Relaxed structures: R32 Ni3S2(21-31) on Pnma TiSi(110)

3 cells of Ni3S2(21-31) on 3 of TiSi(110), with [1-213] along [1-11]; the film is strained by +3.9% and −1.6% in the plane and −0.6% along its normal. The learned potential PET-MAD placed the film on the substrate, for up to three pairs of terminations. DFT then relaxed up to 6 Å on each side of the interface, with the rest of the substrate held and the rest of the film rigid, and the same atoms of each slab alone.

The interface (63 Ni, 42 S, 48 Si and 48 Ti atoms), relaxed in r2SCAN+rVV10:
201
Lattice="4.9881 7.4433 0 -9.9762 7.4433 0 0 0 38.4" pbc="T T F"
Si -5.536 4.837 7.047
Si -0.548 4.837 7.047
Ti -3.042 5.649 6.976
Ti 1.946 5.649 6.976
Si -5.536 12.28 7.047
Ti -3.042 13.092 6.976
Si -8.194 8.117 7.271
Si -3.206 8.117 7.271
Si 1.782 8.117 7.271
Ti -5.611 7.326 7.925
Ti -0.623 7.326 7.925
Ti 4.365 7.326 7.925
Ti 0.637 2.788 8.352
Ti -4.351 10.232 8.352
Ti 0.637 10.232 8.352
Si -1.806 2.088 8.522
Si -6.794 9.532 8.522
Si -1.806 9.532 8.522
Si -4.306 5.229 9.035
Si 0.682 5.229 9.035
Si -4.306 12.672 9.035
Ti -1.872 4.489 9.409
Ti -6.86 11.932 9.409
Ti -1.872 11.932 9.409
Ti -8.126 7.371 9.854
Ti -3.138 7.371 9.854
Ti 1.85 7.371 9.854
Si -5.734 6.614 10.317
Si -0.746 6.614 10.317
Si 4.242 6.614 10.317
Si -8.173 9.805 10.55
Si -3.185 9.805 10.55
Si 1.804 9.805 10.55
Ti -0.634 1.622 10.955
Ti -5.622 9.065 10.955
Ti -0.634 9.065 10.955
Ti -4.353 4.475 11.461
Ti 0.636 4.475 11.461
Ti -4.353 11.918 11.461
Si -1.774 3.738 11.858
Si -6.762 11.181 11.858
Si -1.774 11.181 11.858
Si -9.254 6.939 12.128
Si -4.266 6.939 12.128
Si 0.722 6.939 12.128
Ti -6.843 6.191 12.545
Ti -1.855 6.191 12.545
Ti 3.133 6.191 12.545
Ti -8.121 9.07 13.015
Ti -3.133 9.07 13.015
Ti 1.855 9.07 13.015
Si -0.727 0.88 13.418
Si -0.717 8.32 13.417
Si -5.696 8.306 13.455
Si -3.216 4.106 13.718
Si 1.772 4.107 13.695
Si -3.212 11.54 13.715
Ti -0.638 3.365 14.11
Ti -5.63 10.771 14.149
Ti -0.636 10.789 14.156
Ti -4.348 6.228 14.644
Ti 0.638 6.217 14.617
Ti -4.365 13.661 14.578
Si -6.758 5.479 15.014
Si -1.795 5.482 15.027
Si 3.186 5.473 15.009
Si 0.719 1.264 15.242
Si 0.717 8.688 15.265
Si -4.267 8.678 15.357
Ti 3.124 7.919 15.704
Ti -1.848 7.955 15.681
Ti -6.844 7.941 15.785
Ti 1.904 3.359 16.1
Ti -3.156 3.36 16.163
Ti -3.096 10.827 16.154
Si -0.762 2.628 16.54
Si -0.669 10.03 16.665
Si -5.63 10.058 16.667
Si -3.269 13.33 16.826
Si -3.145 5.794 16.985
Si 1.821 5.77 17.043
Ti -5.601 12.496 17.174
Ti -5.638 5.039 17.297
Ti -0.663 5.108 17.296
Ti 0.791 8.006 17.669
Ti -9.336 8.126 17.67
Ti -4.369 7.933 17.965
Si -1.632 7.337 18.114
Si 0.739 3.207 18.235
Si -6.818 7.082 18.247
Si 3.336 7.079 18.29
Si 0.763 10.493 18.566
Si -3.495 11.646 18.589
Ti -1.804 2.074 18.84
Ti -6.88 9.673 18.835
Ti -1.763 9.776 19.039
Ni -4.497 13.594 19.243
Ni -2.481 5.827 19.489
S -4.647 6.124 19.619
S -0.892 4.289 19.736
Ni -6.718 5.1 19.735
S -4.474 9.707 19.779
S -8.31 8.041 19.929
Ni 0.723 2.502 20.305
S 2.521 4.018 20.289
Ni -6.123 7.635 20.331
Ni -2.918 3.555 20.428
S -1.365 7.693 20.371
Ni -3.577 7.919 20.662
S 1.917 8.573 21.096
Ni 0.763 4.886 21.207
Ni -5.915 10.169 21.311
S -1.589 10.879 21.254
S -4.971 13.318 21.358
Ni 0.097 7.487 21.988
Ni 3.208 4.998 22.119
Ni 3.644 7.514 22.07
Ni -3.443 10.006 22.052
Ni 0.35 9.998 22.075
Ni -3.038 12.475 22.07
S -0.086 1.85 22.237
S -3.454 4.382 22.307
S -6.734 6.812 22.288
Ni -2.196 2.446 22.614
Ni -5.572 4.91 22.557
Ni -8.891 7.356 22.593
S -0.2 5.488 23.013
S -3.527 7.914 22.957
S -6.86 10.358 23.218
Ni -1.641 7.044 23.845
S -0.345 8.827 23.848
Ni 1.285 2.023 23.906
Ni 1.62 4.528 23.891
Ni -2.02 4.57 23.892
S 2.936 6.357 23.908
Ni -5.331 6.998 23.911
Ni -4.98 9.463 23.878
S -3.684 11.281 23.889
Ni -2.497 9.361 24.34
Ni 0.817 6.923 24.35
Ni -5.836 11.861 24.401
S -2.185 2.48 24.833
S -5.523 4.953 24.837
S -8.845 7.425 24.843
Ni -0.324 1.569 25.702
S 0.952 3.387 25.685
Ni -3.649 4.05 25.702
S -2.373 5.868 25.685
Ni -6.974 6.531 25.702
Ni 4.287 6.543 25.66
S -5.699 8.349 25.685
Ni 0.962 9.024 25.66
Ni -2.363 11.505 25.66
Ni -1.182 3.929 26.155
Ni -4.507 6.41 26.155
Ni -7.833 8.891 26.155
S 0.786 6.958 26.606
S -2.54 9.439 26.606
S -5.865 11.92 26.606
S 3.907 7.858 27.394
S 0.582 10.339 27.394
S -2.744 12.82 27.394
Ni 2.24 3.603 27.458
Ni 2.665 6.034 27.55
Ni -1.085 6.084 27.458
Ni -0.66 8.515 27.55
Ni -4.41 8.565 27.458
Ni -3.986 10.996 27.55
Ni 1.834 8.35 27.994
Ni -1.491 10.831 27.994
Ni -4.817 13.312 27.994
S -1.026 4.045 28.324
S -4.352 6.526 28.324
S -7.677 9.007 28.324
Ni -2.838 3.151 28.828
Ni -6.163 5.632 28.828
Ni -9.488 8.113 28.828
S 1.888 4.917 29.318
S -1.437 7.398 29.318
S -4.763 9.879 29.318
Ni 0.669 3.104 29.437
Ni -2.656 5.585 29.437
Ni -5.981 8.067 29.437
Ni -0.149 5.556 29.671
Ni -3.474 8.037 29.671
Ni -6.8 10.518 29.671
Ni 3.657 5.664 30.044
Ni 0.332 8.146 30.044
Ni -2.994 10.627 30.044
S 2.28 8.784 30.241
S -1.046 11.265 30.241
S -4.371 13.746 30.241
Ni -0.777 0.606 30.849
Ni -4.103 3.087 30.849
Ni -7.428 5.568 30.849
Ni -1.542 3.02 30.987
Ni -4.867 5.501 30.987
Ni -8.193 7.982 30.987
S 0.489 2.269 31.491
S -2.837 4.75 31.491
S -6.162 7.231 31.491

The strained slab of R32 Ni3S2(21-31) alone (63 Ni and 42 S atoms), relaxed in r2SCAN+rVV10:
105
Lattice="4.9881 7.4433 0 -9.9762 7.4433 0 0 0 25.6" pbc="T T F"
S -1.223 3.924 6.818
S -4.548 6.405 6.817
S -7.874 8.886 6.817
Ni 0.677 3.025 7.658
S 1.959 4.781 7.658
Ni -2.648 5.506 7.658
S -1.366 7.262 7.657
Ni -5.973 7.987 7.658
S -4.692 9.743 7.657
Ni -2.899 3.064 7.797
Ni -6.224 5.545 7.797
Ni -9.55 8.027 7.797
Ni -0.176 5.389 8.061
Ni -3.502 7.87 8.061
Ni -6.827 10.351 8.061
S 1.785 8.488 8.537
S -1.54 10.969 8.537
S -4.866 13.45 8.537
Ni 3.28 5.024 9.399
Ni -0.046 7.506 9.399
Ni 3.654 7.515 9.433
Ni -3.371 9.987 9.398
Ni 0.328 9.996 9.434
Ni -2.997 12.477 9.433
S -0.066 1.888 9.468
S -3.392 4.369 9.468
S -6.717 6.85 9.468
Ni -2.184 2.391 9.992
Ni -5.51 4.872 9.992
Ni -8.835 7.353 9.992
S -0.201 5.467 10.329
S -3.526 7.948 10.329
S -6.851 10.429 10.329
Ni 1.299 2.065 11.19
Ni -2.027 4.546 11.19
Ni 1.662 4.542 11.244
S 2.948 6.35 11.199
Ni -5.352 7.028 11.19
Ni -1.664 7.023 11.243
S -0.377 8.831 11.199
Ni -4.989 9.504 11.244
S -3.703 11.312 11.199
Ni 0.816 6.893 11.691
Ni -2.509 9.374 11.691
Ni -5.834 11.855 11.691
S -2.185 2.484 12.153
S -5.51 4.965 12.153
S -8.836 7.446 12.153
Ni -0.32 1.577 13.011
S 0.956 3.394 12.994
Ni -3.645 4.058 13.011
S -2.369 5.876 12.994
Ni -6.97 6.539 13.011
Ni 4.292 6.55 12.969
S -5.695 8.357 12.994
Ni 0.966 9.031 12.969
Ni -2.359 11.512 12.969
Ni -1.178 3.936 13.464
Ni -4.503 6.417 13.464
Ni -7.829 8.899 13.464
S 0.79 6.966 13.916
S -2.536 9.447 13.916
S -5.861 11.928 13.916
S 3.911 7.866 14.704
S 0.586 10.347 14.704
S -2.74 12.828 14.704
Ni 2.244 3.611 14.768
Ni -1.081 6.092 14.768
Ni -4.406 8.573 14.768
Ni 2.669 6.042 14.859
Ni -0.656 8.523 14.859
Ni -3.982 11.004 14.859
Ni 1.838 8.357 15.304
Ni -1.487 10.838 15.304
Ni -4.812 13.319 15.304
S -1.022 4.053 15.633
S -4.347 6.534 15.633
S -7.673 9.015 15.633
Ni -2.833 3.159 16.138
Ni -6.159 5.64 16.138
Ni -9.484 8.121 16.138
S 1.892 4.925 16.627
S -1.433 7.406 16.627
S -4.758 9.887 16.627
Ni 0.673 3.112 16.747
Ni -2.652 5.593 16.747
Ni -5.977 8.074 16.747
Ni -0.145 5.563 16.98
Ni -3.47 8.044 16.98
Ni -6.796 10.526 16.98
Ni 3.661 5.672 17.353
Ni 0.336 8.153 17.353
Ni -2.99 10.634 17.353
S 2.284 8.791 17.55
S -1.042 11.272 17.55
S -4.367 13.754 17.55
Ni -0.773 0.613 18.158
Ni -4.098 3.094 18.158
Ni -7.424 5.575 18.158
Ni -1.538 3.027 18.296
Ni -4.863 5.509 18.296
Ni -8.189 7.99 18.296
S 0.493 2.276 18.801
S -2.833 4.757 18.801
S -6.158 7.239 18.801

The interface (63 Ni, 42 S, 48 Si and 48 Ti atoms), relaxed in r2SCAN+rVV10:
201
Lattice="4.9881 7.4433 0 -9.9762 7.4433 0 0 0 38.4" pbc="T T F"
Si -8.141 8.054 6.707
Si -3.152 8.054 6.707
Si 1.836 8.054 6.707
Ti -5.627 7.457 7.324
Ti -0.639 7.457 7.324
Ti 4.349 7.457 7.324
Ti 0.602 2.746 7.824
Ti -4.386 10.189 7.824
Ti 0.602 10.189 7.824
Si -1.855 2.145 7.907
Si -6.843 9.588 7.907
Si -1.855 9.588 7.907
Si -4.355 5.261 8.178
Si 0.633 5.261 8.178
Si -4.355 12.705 8.178
Ti -1.896 4.509 8.836
Ti -6.884 11.953 8.836
Ti -1.896 11.953 8.836
Ti -8.123 7.362 9.235
Ti -3.135 7.362 9.235
Ti 1.853 7.362 9.235
Si -5.708 6.593 9.654
Si -0.72 6.593 9.654
Si 4.268 6.593 9.654
Si -3.172 2.371 9.959
Si -8.161 9.814 9.959
Si -3.172 9.814 9.959
Ti -0.628 1.622 10.332
Ti -5.616 9.065 10.332
Ti -0.628 9.065 10.332
Ti -4.343 4.509 10.774
Ti 0.645 4.509 10.774
Ti -4.343 11.952 10.774
Si -1.756 3.751 11.24
Si -6.744 11.195 11.24
Si -1.756 11.195 11.24
Si -9.251 6.955 11.507
Si -4.263 6.955 11.507
Si 0.725 6.955 11.507
Ti -6.847 6.202 11.927
Ti -1.859 6.202 11.927
Ti 3.129 6.202 11.927
Ti -8.121 9.07 12.379
Ti -3.133 9.07 12.379
Ti 1.855 9.07 12.379
Si -0.722 0.879 12.796
Si -5.71 8.322 12.796
Si -0.722 8.322 12.796
Si -3.216 4.101 13.075
Si 1.772 4.101 13.075
Si -3.216 11.544 13.075
Ti -0.639 3.353 13.492
Ti -5.627 10.796 13.492
Ti -0.639 10.796 13.492
Ti 0.615 6.225 13.935
Ti -4.352 13.68 13.949
Ti -4.347 6.22 13.995
Si -6.762 5.476 14.373
Si -1.783 5.474 14.412
Si 3.219 5.486 14.363
Si 0.722 1.281 14.635
Si -4.263 8.683 14.684
Si 0.722 8.684 14.662
Ti -6.853 7.945 15.062
Ti 3.152 7.972 15.056
Ti -1.853 7.919 15.188
Ti -3.111 3.363 15.524
Ti 1.852 3.419 15.552
Ti -3.12 10.831 15.599
Si -5.707 10.068 15.937
Si -0.697 2.64 15.983
Si -0.688 10.08 15.962
Si 1.778 5.964 16.155
Si -3.227 13.319 16.209
Si -3.207 5.798 16.332
Ti -5.668 5.109 16.647
Ti -5.624 12.551 16.631
Ti -0.604 5.097 16.655
Ti -9.34 7.996 17.048
Ti -4.385 7.893 17.17
Ti 0.647 8.05 17.183
Si -6.872 7.316 17.566
Si 3.206 7.283 17.6
Si -1.869 7.077 17.809
Si 0.678 10.592 17.809
Si 0.678 2.939 17.933
Si -4.364 10.338 17.887
Ti -1.82 9.612 18.167
Ti -6.864 9.741 18.18
Ti -1.874 2.4 18.293
Ti 1.836 5.161 18.456
Ti -3.268 12.755 18.691
Ti -3.259 5.124 18.985
Si -5.677 6.013 19.116
Si -5.826 11.867 19.057
Si -0.569 4.588 19.197
Ni 2.065 7.766 19.521
S -0.113 8.304 19.583
S -3.02 10.739 19.987
Ni -2.005 7.356 20.131
S 2.891 5.92 20.43
Ni -5.124 10.195 20.538
S -1.779 1.949 20.623
S -8.64 6.891 20.55
Ni -1.271 9.754 20.717
S -5.077 4.241 20.774
Ni 1.03 4.937 20.82
Ni -4.922 12.642 20.919
Ni -2.103 12.642 20.948
Ni 1.157 9.854 20.963
Ni 4.182 7.5 21.139
S -2.228 5.587 21.407
S -5.431 8.141 21.411
S 1.202 2.947 21.673
Ni -3.607 7.138 22.286
Ni -7.226 7.172 22.36
Ni -6.86 9.597 22.398
Ni -0.603 2.099 22.481
Ni -3.869 4.577 22.494
S -2.253 8.896 22.502
S -5.581 11.347 22.542
Ni -0.464 4.556 22.578
S 0.857 6.286 22.635
Ni -1.19 6.984 22.851
Ni -4.396 9.451 22.874
Ni 2.128 4.398 22.993
S 0.938 9.926 23.311
S -2.387 12.506 23.274
S 4.208 7.465 23.373
S -4.247 5.934 24.192
Ni 2.362 6.542 24.192
S -7.563 8.378 24.192
Ni -0.907 9.052 24.213
Ni -4.203 11.541 24.207
Ni -0.549 11.541 24.247
Ni -3.856 14.018 24.22
S -0.993 3.386 24.304
Ni 2.757 9.013 24.261
Ni 0.262 1.46 24.708
Ni -3.091 3.95 24.725
Ni -6.371 6.456 24.678
S -1.099 7.002 25.132
S -4.403 9.468 25.121
S 2.247 4.48 25.167
Ni 0.41 3.603 25.978
Ni -2.916 6.084 25.978
Ni 0.787 6.073 26.02
S 2.062 7.89 26.003
Ni -6.241 8.565 25.978
Ni -2.539 8.554 26.02
S -1.263 10.371 26.003
Ni -5.864 11.035 26.02
S -4.589 12.853 26.003
Ni 3.254 5.951 26.473
Ni -0.072 8.432 26.473
Ni -3.397 10.913 26.473
S 0.233 1.537 26.924
S -3.092 4.018 26.924
S -6.418 6.499 26.924
S 0.029 4.919 27.712
S -3.296 7.4 27.712
S -6.622 9.881 27.712
Ni 3.351 8.107 27.776
Ni 0.025 10.588 27.776
Ni -3.3 13.069 27.776
Ni -1.213 3.094 27.868
Ni -4.538 5.575 27.868
Ni -7.864 8.056 27.868
Ni 1.282 2.929 28.312
Ni -2.044 5.41 28.312
Ni -5.369 7.891 28.312
S 3.409 6.068 28.642
S 0.084 8.549 28.642
S -3.241 11.03 28.642
Ni 1.598 5.173 29.146
Ni -1.727 7.655 29.146
Ni -5.053 10.136 29.146
S -1.989 1.977 29.636
S -5.315 4.458 29.636
S -8.64 6.939 29.636
Ni 1.78 7.608 29.755
Ni -1.546 10.089 29.755
Ni -4.871 12.57 29.755
Ni 4.287 7.578 29.989
Ni 0.961 10.059 29.989
Ni -2.364 12.54 29.989
Ni -0.221 2.725 30.362
Ni -3.546 5.206 30.362
Ni -6.871 7.687 30.362
S 1.727 3.363 30.559
S -1.598 5.844 30.559
S -4.924 8.325 30.559
Ni 0.333 5.109 31.167
Ni -2.992 7.59 31.167
Ni -6.318 10.071 31.167
Ni 2.894 5.042 31.305
Ni -0.432 7.523 31.305
Ni -3.757 10.005 31.305
S 1.599 6.772 31.809
S -1.726 9.253 31.809
S -5.052 11.734 31.809
